Relaxed structures: P-3m1 TiSe2(0001) on P-6m2 WC(10-11)

12 cells of TiSe2(0001) on 12 of WC(10-11), with [1-210] along [5-72-3]; the film is strained by +2.1% and −1.0% in the plane and +0.2% along its normal. The learned potential PET-MAD placed the film on the substrate, for up to three pairs of terminations. DFT then relaxed up to 6 Å on each side of the interface, with the rest of the substrate held and the rest of the film rigid, and the same atoms of each slab alone.

The interface (84 C, 48 Se, 24 Ti and 84 W atoms), relaxed in r2SCAN+rVV10:
240
Lattice="10.1672 3.7887 0 -4.3574 11.366 0 0 0 36" pbc="T T F"
C -0.003 2.945 6.55
C 2.902 2.945 6.55
C 5.807 2.945 6.55
C -1.455 6.734 6.55
C 1.45 6.734 6.55
C 4.355 6.734 6.55
C 7.26 6.734 6.55
C -2.908 10.522 6.55
C -0.003 10.522 6.55
C 2.902 10.522 6.55
C 5.807 10.522 6.55
C 4.355 14.311 6.55
W 1.454 1.397 6.836
W 0.002 5.185 6.836
W 2.907 5.185 6.836
W 5.812 5.185 6.836
W 8.717 5.185 6.836
W -1.45 8.974 6.836
W 1.455 8.974 6.836
W 4.359 8.974 6.836
W 7.264 8.974 6.836
W 0.002 12.763 6.836
W 2.907 12.763 6.836
W 5.812 12.763 6.836
C -0.001 0.858 8.393
C -1.453 4.646 8.393
C 1.452 4.646 8.393
C 4.357 4.646 8.393
C 7.262 4.646 8.393
C -2.905 8.435 8.393
C -0.001 8.435 8.393
C 2.904 8.435 8.393
C 5.809 8.435 8.393
C -1.453 12.224 8.393
C 1.452 12.224 8.393
C 4.357 12.224 8.393
W -0.001 3.023 8.685
W 2.904 3.023 8.685
W 5.809 3.023 8.685
W -1.453 6.812 8.685
W 1.452 6.812 8.685
W 4.357 6.812 8.685
W 7.262 6.812 8.685
W -2.906 10.601 8.685
W -0.001 10.601 8.685
W 2.904 10.601 8.685
W 5.809 10.601 8.685
W 4.357 14.389 8.685
C 1.451 2.513 10.288
C 4.356 2.513 10.288
C -0.001 6.301 10.288
C 2.904 6.301 10.288
C 5.808 6.301 10.288
C 8.713 6.301 10.288
C -1.454 10.09 10.288
C 1.451 10.09 10.288
C 4.356 10.09 10.288
C 7.261 10.09 10.288
C 2.904 13.879 10.288
C 5.808 13.879 10.288
W 0 0.902 10.592
W -1.452 4.69 10.592
W 1.452 4.69 10.592
W 4.357 4.69 10.592
W 7.262 4.69 10.592
W -2.905 8.479 10.592
W 0 8.479 10.592
W 2.905 8.479 10.592
W 5.81 8.479 10.592
W -1.452 12.268 10.592
W 1.453 12.268 10.592
W 4.357 12.268 10.592
C 0 4.182 12.171
C 2.905 4.182 12.171
C 5.81 4.182 12.171
C 8.715 4.182 12.171
C -1.453 7.971 12.171
C 1.452 7.971 12.171
C 4.357 7.971 12.171
C 7.262 7.971 12.171
C -2.905 11.759 12.171
C 0 11.759 12.171
C 2.905 11.759 12.171
C 5.81 11.759 12.171
W 1.452 2.566 12.485
W 4.357 2.566 12.485
W 0 6.355 12.485
W 2.905 6.355 12.485
W 5.81 6.355 12.485
W 8.715 6.355 12.485
W -1.453 10.143 12.485
W 1.452 10.143 12.485
W 4.357 10.143 12.485
W 7.262 10.143 12.485
W 2.905 13.932 12.485
W 5.81 13.932 12.485
C -1.451 5.847 14.047
C 2.908 9.641 14.05
C 5.808 9.639 14.047
C -0.003 2.062 14.065
C 2.902 2.059 14.067
C 1.453 5.845 14.053
C 4.354 5.843 14.057
C 7.261 5.847 14.055
C -2.906 9.643 14.057
C 0.001 9.641 14.05
C 1.451 13.428 14.059
C 4.357 13.434 14.06
W -0.003 4.234 14.363
W 2.902 4.227 14.367
W 5.805 4.234 14.364
W 8.716 4.237 14.364
W -1.451 8.028 14.352
W 1.453 8.024 14.357
W 4.356 8.021 14.353
W 7.26 8.024 14.356
W -2.907 11.812 14.372
W 0.004 11.814 14.36
W 2.909 11.817 14.361
W 5.812 11.817 14.36
C 7.256 3.747 15.941
C 0.007 7.535 15.915
C 5.81 7.531 15.926
C 1.457 11.325 15.918
C 7.267 11.328 15.924
C 1.446 3.734 15.967
C 4.349 3.728 15.974
C 2.909 7.53 15.952
C 8.713 7.532 15.957
C -1.453 11.314 15.961
C 4.358 11.323 15.964
C 5.798 15.105 15.964
W -1.451 5.908 16.23
W 1.449 5.9 16.242
W 7.254 5.912 16.248
W 0.013 9.688 16.246
W 2.913 9.695 16.241
W 5.814 9.695 16.234
W -0.01 2.111 16.272
W 2.898 2.103 16.28
W 4.349 5.888 16.256
W -2.899 9.686 16.263
W 1.456 13.477 16.264
W 4.362 13.476 16.268
C -0.008 5.464 17.726
C -1.425 9.164 17.74
C 4.379 9.179 17.719
C 1.431 1.574 17.79
C 2.877 5.349 17.76
C 5.779 5.406 17.776
C 8.685 5.441 17.752
C 1.491 9.198 17.784
C 7.265 9.199 17.761
C 0.011 12.97 17.766
C 2.917 12.993 17.789
C 5.831 12.965 17.783
W 7.299 3.814 18.048
W 5.751 7.595 18.044
W -1.453 3.849 18.1
W 1.395 3.802 18.093
W 4.348 3.784 18.119
W 10.129 3.791 18.122
W -2.885 7.55 18.08
W 0.014 7.608 18.079
W 2.94 7.583 18.072
W -1.411 11.336 18.097
W 1.475 11.36 18.062
W 4.364 11.376 18.127
Se 2.716 2.665 20.229
Se 6.085 3.602 20.333
Se 6.808 7.197 20.321
Se -0.079 4.575 20.411
Se -2.361 10.403 20.388
Se 9.534 4.872 20.487
Se 3.243 6.207 20.477
Se 1.082 11.552 20.545
Se 0.364 8.139 20.573
Se 3.75 9.514 20.585
Se 7.203 10.703 20.561
Se 4.407 12.775 20.56
Ti 3.991 4.208 21.882
Ti 7.446 5.214 21.93
Ti 0.633 2.726 22.04
Ti 8.055 8.782 22.005
Ti -1.018 11.902 22.003
Ti 1.205 6.273 22.08
Ti 2.418 13.142 22.124
Ti 5.822 14.38 22.067
Ti 4.461 7.628 22.157
Ti -1.632 8.425 22.161
Ti 1.77 9.741 22.177
Ti 5.121 10.955 22.192
Se 4.642 2.212 23.384
Se 1.993 4.327 23.45
Se 5.384 5.648 23.397
Se 8.734 6.811 23.442
Se 1.35 0.863 23.523
Se 8.101 3.389 23.515
Se 6.021 9.041 23.542
Se -0.838 6.522 23.57
Se 2.5 7.801 23.649
Se -0.314 10.075 23.564
Se 6.527 12.539 23.622
Se 3.099 11.299 23.678
Se 2.668 2.414 26.565
Se 6.057 3.677 26.565
Se -0.116 4.624 26.565
Se 9.447 4.94 26.565
Se 3.273 5.887 26.565
Se 6.663 7.15 26.565
Se 0.49 8.097 26.565
Se 3.879 9.36 26.565
Se -2.294 10.307 26.565
Se 7.268 10.623 26.565
Se 1.095 11.57 26.565
Se 4.484 12.833 26.565
Ti 0.623 2.732 28.079
Ti 4.012 3.994 28.079
Ti 7.401 5.257 28.079
Ti 1.228 6.205 28.079
Ti 4.617 7.467 28.079
Ti -1.556 8.415 28.079
Ti 8.006 8.73 28.079
Ti 1.833 9.678 28.079
Ti 5.223 10.94 28.079
Ti -0.95 11.887 28.079
Ti 2.439 13.15 28.079
Ti 5.828 14.413 28.079
Se 1.355 0.816 29.588
Se 4.744 2.079 29.588
Se 8.133 3.342 29.588
Se 1.96 4.289 29.588
Se 5.349 5.552 29.588
Se -0.824 6.499 29.588
Se 8.739 6.815 29.588
Se 2.566 7.762 29.588
Se 5.955 9.025 29.588
Se -0.218 9.972 29.588
Se 3.171 11.235 29.588
Se 6.56 12.498 29.588

The strained slab of P-3m1 TiSe2(0001) alone (48 Se and 24 Ti atoms), relaxed in r2SCAN+rVV10:
72
Lattice="10.1672 3.7887 0 -4.3574 11.366 0 0 0 22.4" pbc="T T F"
Se 2.626 2.453 6.585
Se 6.014 3.716 6.585
Se -0.159 4.664 6.585
Se 9.403 4.979 6.585
Se 3.23 5.927 6.585
Se 6.619 7.19 6.585
Se 0.446 8.136 6.585
Se 3.836 9.4 6.585
Se -2.337 10.347 6.585
Se 7.225 10.663 6.585
Se 1.051 11.61 6.585
Se 4.441 12.873 6.584
Ti 0.57 2.769 8.1
Ti 3.958 4.033 8.1
Ti 7.348 5.295 8.1
Ti 1.176 6.243 8.101
Ti 4.565 7.506 8.101
Ti -1.609 8.452 8.1
Ti 7.954 8.768 8.101
Ti 1.78 9.716 8.1
Ti 5.169 10.979 8.1
Ti -1.003 11.926 8.101
Ti 2.386 13.188 8.101
Ti 5.776 14.451 8.101
Se 1.309 0.855 9.61
Se 4.698 2.118 9.61
Se 8.087 3.381 9.61
Se 1.914 4.329 9.609
Se 5.303 5.591 9.609
Se -0.87 6.538 9.61
Se 8.692 6.854 9.609
Se 2.519 7.802 9.61
Se 5.908 9.064 9.61
Se -0.265 10.011 9.61
Se 3.125 11.274 9.61
Se 6.513 12.537 9.609
Se 2.65 2.413 12.67
Se 6.04 3.676 12.67
Se -0.133 4.623 12.67
Se 9.429 4.939 12.67
Se 3.256 5.886 12.67
Se 6.645 7.149 12.67
Se 0.472 8.096 12.67
Se 3.861 9.359 12.67
Se -2.312 10.306 12.67
Se 7.25 10.622 12.67
Se 1.077 11.569 12.67
Se 4.466 12.832 12.67
Ti 0.605 2.731 14.185
Ti 3.994 3.994 14.185
Ti 7.383 5.257 14.185
Ti 1.21 6.204 14.185
Ti 4.6 7.467 14.185
Ti -1.573 8.414 14.185
Ti 7.989 8.73 14.185
Ti 1.816 9.677 14.185
Ti 5.205 10.94 14.185
Ti -0.968 11.887 14.185
Ti 2.421 13.15 14.185
Ti 5.81 14.413 14.185
Se 1.337 0.816 15.694
Se 4.726 2.078 15.694
Se 8.115 3.341 15.694
Se 1.943 4.288 15.694
Se 5.332 5.551 15.694
Se -0.841 6.499 15.694
Se 8.721 6.814 15.694
Se 2.548 7.761 15.694
Se 5.937 9.024 15.694
Se -0.236 9.971 15.694
Se 3.153 11.234 15.694
Se 6.542 12.497 15.694
